Relaxed structures: I4/mcm Nb5Si3(100) on Fm-3m TaN(100)

2 cells of Nb5Si3(100) on 10 of TaN(100), with [001] along [01-2]; the film is strained by −2.2% and −2.9% in the plane and +1.6% along its normal. The learned potential PET-MAD placed the film on the substrate, for up to three pairs of terminations. DFT then relaxed up to 6 Å on each side of the interface, with the rest of the substrate held and the rest of the film rigid, and the same atoms of each slab alone.

The interface (60 N, 60 Nb, 36 Si and 60 Ta atoms), relaxed in r2SCAN+rVV10:
216
Lattice="3.1032 9.3095 0 -9.3095 3.1032 0 0 0 40.96" pbc="T T F"
N -6.484 3.003 6.702
N -3.381 3.003 6.702
N -0.277 3.003 6.702
N -6.484 6.106 6.702
N -3.381 6.106 6.702
N -0.277 6.106 6.702
N -6.484 9.209 6.702
N -3.381 9.209 6.702
N -0.277 9.209 6.702
N 2.826 9.209 6.702
Ta -1.831 1.448 7.063
Ta -8.037 4.551 7.063
Ta -4.934 4.551 7.063
Ta -1.831 4.551 7.063
Ta 1.272 4.551 7.063
Ta -4.934 7.654 7.063
Ta -1.831 7.654 7.063
Ta 1.272 7.654 7.063
Ta -4.934 10.757 7.063
Ta -1.831 10.757 7.063
Ta -6.444 3.025 8.988
Ta -3.341 3.025 8.988
Ta -0.238 3.025 8.988
Ta -6.444 6.128 8.988
Ta -3.341 6.128 8.988
Ta -0.238 6.128 8.988
Ta -6.444 9.231 8.988
Ta -3.341 9.231 8.988
Ta -0.238 9.231 8.988
Ta 2.865 9.231 8.988
N -1.789 1.476 9.239
N -7.995 4.58 9.239
N -4.892 4.58 9.239
N -1.789 4.58 9.239
N 1.314 4.58 9.239
N -4.892 7.683 9.239
N -1.789 7.683 9.239
N 1.314 7.683 9.239
N -4.892 10.786 9.239
N -1.789 10.786 9.239
N -6.507 3.011 11.243
N -3.404 3.011 11.243
N -0.301 3.011 11.243
N -6.507 6.114 11.243
N -3.404 6.114 11.243
N -0.301 6.114 11.243
N -6.507 9.217 11.243
N -3.404 9.217 11.243
N -0.301 9.217 11.243
N 2.802 9.217 11.243
Ta -1.844 1.462 11.454
Ta -8.05 4.565 11.454
Ta -4.947 4.565 11.454
Ta -1.844 4.565 11.454
Ta 1.259 4.565 11.454
Ta -4.947 7.668 11.454
Ta -1.844 7.668 11.454
Ta 1.259 7.668 11.454
Ta -4.947 10.771 11.454
Ta -1.844 10.771 11.454
Ta -0.071 2.996 13.432
Ta -6.313 3.088 13.444
Ta -3.355 2.997 13.456
Ta -6.437 6.055 13.465
Ta -3.106 6.075 13.48
Ta -0.352 6.156 13.503
Ta -6.245 9.235 13.469
Ta -3.517 9.287 13.489
Ta -0.125 9.334 13.463
Ta 2.816 9.315 13.48
N 1.377 4.684 13.563
N -4.79 7.503 13.604
N 1.368 7.613 13.563
N -1.808 7.883 13.563
N -1.694 4.425 13.71
N -1.804 10.736 13.721
N -4.879 10.977 13.697
N -1.73 1.597 13.772
N -7.925 4.498 13.766
N -4.771 4.64 13.758
N -0.073 3.114 15.541
Ta 1.51 4.615 15.731
N -6.453 6.034 15.716
N -0.245 5.959 15.678
N -3.248 6.117 15.716
Ta -1.636 7.687 15.73
Ta 1.182 7.701 15.731
N -3.302 9.196 15.677
N 2.869 9.216 15.676
N -6.378 9.439 15.653
N -0.098 9.401 15.723
N -3.321 2.994 15.789
N -6.437 3.074 15.803
Ta -4.952 7.736 15.768
Ta -1.746 4.444 15.998
Ta -8.113 4.587 16.046
Ta -4.861 4.58 15.985
Ta -4.782 10.803 15.956
Ta -1.755 10.771 15.961
Ta -1.605 1.612 16.064
N 1.249 4.364 17.768
N -1.801 7.564 17.833
N 1.43 7.872 17.779
Ta -6.593 9.129 17.843
Ta -6.26 6.212 17.938
Ta 0.008 6.212 17.859
N -4.795 7.782 17.896
Ta -0.36 9.14 17.936
Ta -3.402 6.084 18.006
Ta -3.225 9.279 18.013
N -1.911 1.476 18.104
Ta -6.308 2.85 18.119
Ta -3.396 3.209 18.132
N -7.838 4.545 18.09
N -1.645 4.634 18.091
N -4.972 10.762 18.057
Ta -0.27 2.883 18.54
Ta 2.901 9.336 18.533
N -5.025 4.584 19.01
N -1.601 10.789 19.005
Nb -2.673 1.201 20.105
Nb -7.067 4.833 20.097
Nb -1.286 5.39 20.105
Nb -5.332 9.982 20.096
Si 1.347 6.122 20.451
Si -0.213 1.472 20.85
Nb -4.866 3.024 20.828
Si 0.676 3.769 20.776
Nb -4.152 5.388 20.844
Nb -3.314 7.678 20.846
Si 2.01 8.484 20.779
Nb -2.473 9.965 20.839
Nb -6.25 7.434 21.571
Nb -0.374 7.924 21.57
Nb -7.898 2.744 21.688
Nb -1.834 3.305 21.685
Si -2.197 6.011 22.534
Si -4.43 9.349 22.529
Si -3.75 1.354 22.565
Si -5.984 4.698 22.562
Nb -1.323 0.545 23.037
Nb 0.253 5.223 22.957
Nb -8.407 5.503 23.037
Nb -6.88 10.134 22.954
Nb -5.975 2.1 23.713
Nb -3.756 3.953 23.714
Nb -4.433 6.767 23.683
Nb -2.195 8.595 23.682
Si -1.338 3.154 24.248
Si -6.841 7.564 24.202
Si 0.213 7.794 24.203
Si -8.392 2.895 24.25
Nb -3.209 1.179 25.149
Nb -6.521 4.872 25.148
Nb -1.646 5.833 25.131
Nb -4.981 9.525 25.13
Nb -0.211 1.472 25.923
Si -4.865 3.026 25.922
Nb 0.566 3.799 25.922
Si -4.09 5.354 25.923
Nb 1.341 6.127 25.923
Si -3.314 7.681 25.922
Nb 2.118 8.454 25.922
Si -2.538 10.009 25.923
Nb -7.3 2.542 26.704
Nb -2.433 3.508 26.703
Nb -5.748 7.197 26.704
Nb -0.881 8.163 26.703
Si -2.129 0.816 27.611
Si -7.601 5.229 27.61
Si -0.577 5.471 27.611
Si -6.049 9.884 27.61
Nb -4.537 1.622 28.147
Nb -5.192 4.426 28.146
Nb -2.985 6.277 28.147
Nb -3.64 9.081 28.146
Nb -0.538 2.874 28.792
Nb -9.192 3.171 28.792
Nb 1.013 7.529 28.792
Nb -7.64 7.825 28.792
Si -6.787 2.372 29.302
Si -2.943 3.676 29.302
Si -5.235 7.027 29.302
Si -1.391 8.331 29.302
Nb -2.654 0.995 30.207
Nb -7.074 5.053 30.209
Nb -1.103 5.65 30.207
Nb -5.522 9.708 30.209
Nb -4.866 3.025 30.962
Nb -4.089 5.352 30.961
Nb -3.314 7.68 30.962
Nb -2.537 10.007 30.961
Si -0.209 1.472 31.05
Si 0.566 3.799 31.05
Si 1.343 6.127 31.05
Si 2.118 8.454 31.05
Nb -7.826 2.719 31.737
Nb -1.901 3.328 31.738
Nb -6.274 7.374 31.737
Nb -0.35 7.983 31.738
Si -3.796 1.376 32.698
Si -5.928 4.676 32.706
Si -2.244 6.031 32.698
Si -4.377 9.331 32.706
Nb -1.401 0.574 33.264
Nb 0.151 5.229 33.264
Nb -8.33 5.47 33.263
Nb -6.778 10.125 33.263
Nb -6.105 2.155 33.721
Nb -3.615 3.907 33.721
Nb -4.554 6.81 33.721
Nb -2.063 8.562 33.721
Si -8.491 2.94 34.315
Si -1.236 3.107 34.316
Si -6.939 7.594 34.315
Si 0.316 7.761 34.316

The strained slab of I4/mcm Nb5Si3(100) alone (60 Nb and 36 Si atoms), relaxed in r2SCAN+rVV10:
96
Lattice="3.1032 9.3095 0 -9.3095 3.1032 0 0 0 28" pbc="T T F"
Nb -2.783 0.998 6.918
Nb -7.031 5 6.918
Nb -1.232 5.653 6.918
Nb -5.479 9.655 6.918
Si -0.252 1.448 7.391
Si 0.524 3.775 7.392
Si 1.299 6.103 7.391
Si 2.075 8.43 7.392
Nb -4.906 3 7.674
Nb -4.131 5.328 7.674
Nb -3.355 7.655 7.674
Nb -2.579 9.982 7.674
Nb -7.914 2.709 8.332
Nb -1.9 3.29 8.332
Nb -6.363 7.364 8.332
Nb -0.348 7.945 8.332
Si -3.756 1.323 9.287
Si -6.058 4.677 9.287
Si -2.204 5.978 9.287
Si -4.506 9.332 9.287
Nb -1.336 0.516 9.712
Nb 0.216 5.171 9.712
Nb -8.479 5.483 9.712
Nb -6.927 10.138 9.712
Nb -6.001 2.072 10.439
Nb -3.812 3.928 10.439
Nb -4.45 6.727 10.439
Nb -2.261 8.583 10.439
Si -8.424 2.879 10.939
Si -1.389 3.12 10.939
Si -6.873 7.534 10.939
Si 0.162 7.775 10.939
Nb -3.244 1.153 11.864
Nb -6.569 4.847 11.863
Nb -1.693 5.808 11.864
Nb -5.018 9.502 11.863
Nb -0.253 1.447 12.649
Si -4.907 3.001 12.647
Nb 0.524 3.774 12.648
Si -4.131 5.329 12.648
Nb 1.299 6.102 12.649
Si -3.356 7.656 12.647
Nb 2.076 8.429 12.648
Si -2.579 9.984 12.648
Nb -7.341 2.518 13.429
Nb -2.474 3.483 13.428
Nb -5.79 7.172 13.429
Nb -0.923 8.138 13.428
Si -2.171 0.791 14.336
Si -7.642 5.204 14.335
Si -0.619 5.446 14.336
Si -6.091 9.859 14.335
Nb -4.578 1.597 14.872
Nb -5.233 4.401 14.872
Nb -3.027 6.252 14.872
Nb -3.682 9.056 14.872
Nb -0.58 2.849 15.518
Nb -9.234 3.146 15.518
Nb 0.972 7.504 15.518
Nb -7.682 7.8 15.518
Si -6.828 2.347 16.027
Si -2.985 3.651 16.027
Si -5.277 7.002 16.027
Si -1.433 8.306 16.027
Nb -2.696 0.97 16.933
Nb -7.115 5.029 16.934
Nb -1.144 5.625 16.933
Nb -5.564 9.683 16.934
Nb -4.907 3 17.687
Nb -4.13 5.327 17.686
Nb -3.356 7.655 17.687
Nb -2.579 9.982 17.686
Si -0.251 1.447 17.775
Si 0.524 3.774 17.775
Si 1.301 6.102 17.775
Si 2.076 8.429 17.775
Nb -7.867 2.694 18.462
Nb -1.943 3.303 18.463
Nb -6.316 7.349 18.462
Nb -0.392 7.958 18.463
Si -3.837 1.351 19.423
Si -5.97 4.651 19.431
Si -2.286 6.006 19.423
Si -4.418 9.306 19.431
Nb -1.443 0.549 19.989
Nb 0.109 5.204 19.989
Nb -8.371 5.445 19.988
Nb -6.82 10.1 19.988
Nb -6.147 2.13 20.446
Nb -3.657 3.882 20.446
Nb -4.595 6.785 20.446
Nb -2.105 8.537 20.446
Si -8.532 2.915 21.04
Si -1.277 3.082 21.041
Si -6.981 7.569 21.04
Si 0.274 7.736 21.041

The interface (60 N, 60 Nb, 36 Si and 60 Ta atoms), relaxed in r2SCAN+rVV10:
216
Lattice="3.1032 9.3095 0 -9.3095 3.1032 0 0 0 40.96" pbc="T T F"
N -6.484 3.003 6.721
N -3.381 3.003 6.721
N -0.277 3.003 6.721
N -6.484 6.106 6.721
N -3.381 6.106 6.721
N -0.277 6.106 6.721
N -6.484 9.209 6.721
N -3.381 9.209 6.721
N -0.277 9.209 6.721
N 2.826 9.209 6.721
Ta -1.831 1.448 7.082
Ta -8.037 4.551 7.082
Ta -4.934 4.551 7.082
Ta -1.831 4.551 7.082
Ta 1.272 4.551 7.082
Ta -4.934 7.654 7.082
Ta -1.831 7.654 7.082
Ta 1.272 7.654 7.082
Ta -4.934 10.757 7.082
Ta -1.831 10.757 7.082
Ta -6.444 3.025 9.007
Ta -3.341 3.025 9.007
Ta -0.238 3.025 9.007
Ta -6.444 6.128 9.007
Ta -3.341 6.128 9.007
Ta -0.238 6.128 9.007
Ta -6.444 9.231 9.007
Ta -3.341 9.231 9.007
Ta -0.238 9.231 9.007
Ta 2.865 9.231 9.007
N -1.789 1.476 9.258
N -7.995 4.58 9.258
N -4.892 4.58 9.258
N -1.789 4.58 9.258
N 1.314 4.58 9.258
N -4.892 7.683 9.258
N -1.789 7.683 9.258
N 1.314 7.683 9.258
N -4.892 10.786 9.258
N -1.789 10.786 9.258
N -6.507 3.011 11.262
N -3.404 3.011 11.262
N -0.301 3.011 11.262
N -6.507 6.114 11.262
N -3.404 6.114 11.262
N -0.301 6.114 11.262
N -6.507 9.217 11.262
N -3.404 9.217 11.262
N -0.301 9.217 11.262
N 2.802 9.217 11.262
Ta -1.844 1.462 11.473
Ta -8.05 4.565 11.473
Ta -4.947 4.565 11.473
Ta -1.844 4.565 11.473
Ta 1.259 4.565 11.473
Ta -4.947 7.668 11.473
Ta -1.844 7.668 11.473
Ta 1.259 7.668 11.473
Ta -4.947 10.771 11.473
Ta -1.844 10.771 11.473
Ta -3.284 2.923 13.547
Ta -0.161 3.071 13.458
Ta -6.463 3.209 13.505
Ta -6.456 5.941 13.511
Ta -3.099 6.155 13.465
Ta -0.312 6.188 13.527
Ta -3.587 9.234 13.545
Ta 2.825 9.243 13.477
Ta -6.341 9.289 13.483
Ta -0.16 9.434 13.483
N -1.958 10.774 13.51
N -4.689 4.627 13.592
N 1.393 4.635 13.613
N -4.925 7.484 13.559
N -1.766 7.94 13.589
N -1.741 4.492 13.746
N 1.286 7.697 13.701
N -1.643 1.551 13.84
N -8.104 4.57 13.811
N -4.863 10.944 13.776
Ta -4.819 1.654 15.602
N -3.385 6.207 15.627
N 2.893 9.217 15.627
N -6.443 6.08 15.691
Ta -1.748 7.591 15.712
Ta -4.947 7.798 15.669
N -6.5 9.308 15.707
N -3.288 9.274 15.724
N -0.236 9.329 15.713
N -3.212 2.985 15.786
N -6.489 3.065 15.796
N -0.23 3.07 15.83
Ta 1.346 4.546 15.804
Ta -4.838 4.563 15.791
N -0.199 6.072 15.756
Ta -8.097 4.539 16.042
Ta -1.889 4.564 15.97
Ta 1.319 7.785 16.015
Ta -4.914 10.798 16.079
Ta -1.622 1.425 16.255
N -4.877 7.591 17.74
N -1.862 10.898 17.672
N -1.967 7.702 17.8
N -4.851 4.472 17.88
N 1.411 4.476 17.851
Ta -3.233 5.969 17.916
Ta -0.529 9.298 17.897
N -7.615 4.838 18.024
Ta -0.082 6.375 18
Ta -6.432 9.212 17.974
Ta -3.565 9.303 17.995
Ta -6.477 2.962 18.145
Ta -0.176 2.982 18.133
N -1.507 4.695 18.068
N -5.238 11.029 18.306
N -2.089 1.599 18.4
Ta -6.199 6.23 18.635
Ta 2.157 8.953 18.797
Ta -3.732 2.827 19.114
N 0.303 8.096 19.265
Si -7.945 4.496 19.99
Si -2.425 10.344 20.169
Nb -1.548 4.853 20.307
Si -4.076 5.427 20.285
Si -6.255 8.448 20.336
Nb -5.003 10.807 20.437
Nb -1.134 1.905 20.567
Nb 0.83 6.632 20.639
Nb -0.174 9.321 20.869
Nb -5.751 3.443 21.161
Nb -3.867 8.204 21.296
Nb -6.274 6.197 21.376
Si 0.577 3.956 21.704
Si -3.29 2.739 21.758
Si 2.26 8.684 21.769
Si -1.567 7.216 21.857
Nb -8.409 4.41 22.666
Nb -3.463 5.367 22.751
Nb -6.795 9.029 22.784
Nb -2.008 9.993 22.769
Si -6.758 2.556 23.441
Nb -2.074 1.006 23.466
Nb -1.3 3.323 23.452
Si -5.926 4.835 23.523
Nb -0.451 5.617 23.536
Si -5.115 7.2 23.503
Nb 0.319 7.96 23.533
Si -4.404 9.534 23.47
Nb -4.302 3.022 24.309
Nb -7.57 6.685 24.296
Nb -2.715 7.667 24.348
Nb -6.035 11.376 24.325
Si -0.142 1.652 25.163
Si -2.403 4.978 25.197
Si 1.43 6.277 25.224
Si -0.854 9.63 25.187
Nb -7.029 3.934 25.729
Nb -4.823 5.785 25.73
Nb -5.478 8.589 25.729
Nb -3.271 10.439 25.73
Nb -2.376 2.382 26.375
Nb -0.169 4.23 26.375
Nb -0.824 7.037 26.375
Nb 1.383 8.885 26.375
Si -4.783 3.187 26.912
Si -7.071 6.531 26.913
Si -3.232 7.842 26.912
Si -5.519 11.186 26.913
Nb 0.386 1.462 27.82
Nb -2.931 5.154 27.818
Nb 1.937 6.117 27.82
Nb -1.379 9.809 27.818
Si -2.048 0.983 28.6
Nb -6.702 2.531 28.6
Si -1.273 3.31 28.6
Nb -5.928 4.859 28.601
Si -0.497 5.638 28.6
Nb -5.151 7.186 28.6
Si 0.279 7.964 28.6
Nb -4.376 9.514 28.601
Nb -3.707 2.826 29.381
Nb 1.16 3.792 29.38
Nb -2.155 7.481 29.381
Nb 2.712 8.446 29.38
Si -7.837 4.201 30.29
Si -4.017 5.513 30.288
Si -6.285 8.856 30.29
Si -2.465 10.167 30.288
Nb -0.94 1.907 30.789
Nb -1.6 4.712 30.791
Nb 0.612 6.562 30.789
Nb -0.049 9.367 30.791
Nb -5.619 3.463 31.511
Nb -6.234 6.254 31.51
Nb -4.067 8.118 31.511
Nb -4.682 10.909 31.51
Si -3.184 2.652 31.95
Si -1.632 7.307 31.95
Si 0.643 3.963 31.951
Si 2.195 8.618 31.951
Nb -8.352 4.377 32.893
Nb -3.499 5.343 32.891
Nb -6.8 9.031 32.893
Nb -1.947 9.998 32.891
Nb -2.041 0.986 33.627
Nb -1.272 3.313 33.624
Nb -0.489 5.641 33.627
Nb 0.279 7.968 33.624
Si -6.704 2.531 33.842
Si -5.924 4.859 33.844
Si -5.153 7.186 33.842
Si -4.372 9.514 33.844
Nb -4.145 2.967 34.295
Nb -7.711 6.744 34.297
Nb -2.593 7.622 34.295
Nb -6.159 11.399 34.297

The strained slab of I4/mcm Nb5Si3(100) alone (60 Nb and 36 Si atoms), relaxed in r2SCAN+rVV10:
96
Lattice="3.1032 9.3095 0 -9.3095 3.1032 0 0 0 28" pbc="T T F"
Si -7.726 4.14 6.88
Si -4.108 5.52 6.883
Si -6.174 8.795 6.88
Si -2.557 10.175 6.883
Nb -0.805 1.834 7.558
Nb -1.719 4.725 7.558
Nb 0.747 6.489 7.558
Nb -0.168 9.38 7.558
Nb -5.519 3.404 7.939
Nb -6.317 6.257 7.941
Nb -3.967 8.059 7.939
Nb -4.766 10.911 7.941
Si -3.111 2.603 8.585
Si 0.586 3.956 8.587
Si -1.56 7.258 8.585
Si 2.137 8.611 8.587
Nb -8.396 4.364 9.495
Nb -3.438 5.297 9.496
Nb -6.845 9.019 9.495
Nb -1.887 9.952 9.496
Si -6.693 2.503 10.182
Si -5.917 4.831 10.182
Si -5.142 7.158 10.182
Si -4.366 9.485 10.182
Nb -2.039 0.952 10.321
Nb -1.263 3.279 10.321
Nb -0.487 5.607 10.321
Nb 0.289 7.934 10.321
Nb -4.277 2.991 11.056
Nb -7.557 6.67 11.057
Nb -2.726 7.646 11.056
Nb -6.006 11.325 11.057
Si -0.112 1.601 11.968
Si -2.414 4.956 11.967
Si 1.439 6.256 11.968
Si -0.862 9.61 11.967
Nb -7.02 3.906 12.478
Nb -4.814 5.757 12.478
Nb -5.469 8.561 12.478
Nb -3.262 10.411 12.478
Nb -2.367 2.354 13.124
Nb -0.16 4.202 13.124
Nb -0.815 7.009 13.124
Nb 1.392 8.857 13.124
Si -4.774 3.159 13.661
Si -7.062 6.503 13.662
Si -3.223 7.814 13.661
Si -5.51 11.158 13.662
Nb 0.395 1.435 14.569
Nb -2.922 5.126 14.567
Nb 1.946 6.089 14.569
Nb -1.371 9.781 14.567
Si -2.039 0.955 15.348
Nb -6.693 2.503 15.348
Si -1.264 3.282 15.348
Nb -5.919 4.831 15.349
Si -0.488 5.61 15.348
Nb -5.142 7.158 15.348
Si 0.288 7.936 15.348
Nb -4.367 9.486 15.349
Nb -3.698 2.798 16.13
Nb 1.169 3.764 16.129
Nb -2.146 7.453 16.13
Nb 2.721 8.418 16.129
Si -7.828 4.173 17.038
Si -4.008 5.485 17.037
Si -6.276 8.828 17.038
Si -2.456 10.14 17.037
Nb -0.931 1.879 17.538
Nb -1.591 4.684 17.54
Nb 0.621 6.534 17.538
Nb -0.04 9.339 17.54
Nb -5.61 3.435 18.259
Nb -6.225 6.226 18.259
Nb -4.058 8.09 18.259
Nb -4.673 10.881 18.259
Si -3.175 2.624 18.698
Si 0.652 3.936 18.7
Si -1.623 7.279 18.698
Si 2.204 8.59 18.7
Nb -8.343 4.349 19.641
Nb -3.49 5.315 19.639
Nb -6.791 9.003 19.641
Nb -1.938 9.97 19.639
Nb -2.032 0.958 20.375
Nb -1.264 3.285 20.373
Nb -0.481 5.613 20.375
Nb 0.288 7.94 20.373
Si -6.695 2.503 20.59
Si -5.915 4.831 20.593
Si -5.144 7.158 20.59
Si -4.364 9.486 20.593
Nb -4.136 2.939 21.044
Nb -7.702 6.716 21.046
Nb -2.584 7.594 21.044
Nb -6.15 11.371 21.046

The strained slab of I4/mcm Nb5Si3(100) alone (60 Nb and 36 Si atoms), relaxed in r2SCAN+rVV10:
96
Lattice="3.1032 9.3095 0 -9.3095 3.1032 0 0 0 28" pbc="T T F"
Nb -4.594 3.22 6.798
Nb -5.216 6.013 6.797
Nb -3.042 7.875 6.798
Nb -3.665 10.668 6.797
Si -2.259 2.442 7.288
Si -7.551 6.792 7.288
Si -0.707 7.096 7.288
Si -6 11.447 7.288
Nb -7.345 4.137 8.032
Nb -2.466 5.096 8.032
Nb -5.793 8.792 8.032
Nb -0.914 9.751 8.032
Nb -1.026 0.738 8.857
Si -5.681 2.289 8.91
Nb -0.25 3.065 8.858
Si -4.905 4.616 8.91
Nb 0.525 5.393 8.857
Si -4.129 6.944 8.91
Nb 1.302 7.72 8.858
Si -3.354 9.271 8.91
Nb -3.292 2.785 9.745
Nb -6.519 6.447 9.746
Nb -1.74 7.44 9.745
Nb -4.967 11.102 9.746
Si -8.419 4.495 10.555
Si -1.391 4.738 10.554
Si -6.867 9.149 10.555
Si 0.16 9.393 10.554
Nb -6.018 3.693 11.111
Nb -3.792 5.539 11.111
Nb -4.466 8.348 11.111
Nb -2.241 10.193 11.111
Nb -1.346 2.138 11.76
Nb 0.846 3.993 11.76
Nb 0.205 6.792 11.76
Nb 2.397 8.648 11.76
Si -3.761 2.944 12.31
Si -6.048 6.288 12.311
Si -2.21 7.599 12.31
Si -4.497 10.943 12.311
Nb -7.902 4.322 13.218
Nb -1.909 4.911 13.216
Nb -6.35 8.977 13.218
Nb -0.357 9.565 13.216
Si -1.026 0.74 13.998
Nb -5.68 2.288 13.998
Si -0.251 3.066 13.998
Nb -4.906 4.616 13.999
Si 0.525 5.394 13.998
Nb -4.129 6.943 13.998
Si 1.301 7.721 13.998
Nb -3.354 9.27 13.999
Nb -2.685 2.583 14.779
Nb -7.127 6.651 14.778
Nb -1.133 7.238 14.779
Nb -5.576 11.306 14.778
Si -6.824 3.96 15.686
Si -2.986 5.269 15.685
Si -5.272 8.615 15.686
Si -1.434 9.924 15.685
Nb 0.078 1.667 16.218
Nb -0.576 4.468 16.22
Nb 1.629 6.321 16.218
Nb 0.976 9.123 16.22
Nb -4.569 3.212 16.857
Nb -5.237 6.02 16.855
Nb -3.018 7.867 16.857
Nb -3.686 10.674 16.855
Si -2.17 2.413 17.421
Si -7.637 6.822 17.418
Si -0.619 7.068 17.421
Si -6.085 11.477 17.418
Nb -7.314 4.13 18.242
Nb -2.495 5.108 18.242
Nb -5.763 8.785 18.242
Nb -0.943 9.763 18.242
Si -5.681 2.292 19.04
Si -4.904 4.618 19.042
Si -4.13 6.946 19.04
Si -3.352 9.273 19.042
Nb -1.024 0.737 19.105
Nb -0.249 3.065 19.105
Nb 0.528 5.392 19.105
Nb 1.303 7.72 19.105
Nb -3.247 2.772 19.928
Nb -6.561 6.463 19.926
Nb -1.695 7.426 19.928
Nb -5.01 11.118 19.926
Si -8.329 4.465 20.714
Si -1.484 4.767 20.711
Si -6.777 9.12 20.714
Si 0.068 9.422 20.711
Nb -5.968 3.677 21.157
Nb -3.841 5.557 21.155
Nb -4.417 8.332 21.157
Nb -2.29 10.211 21.155
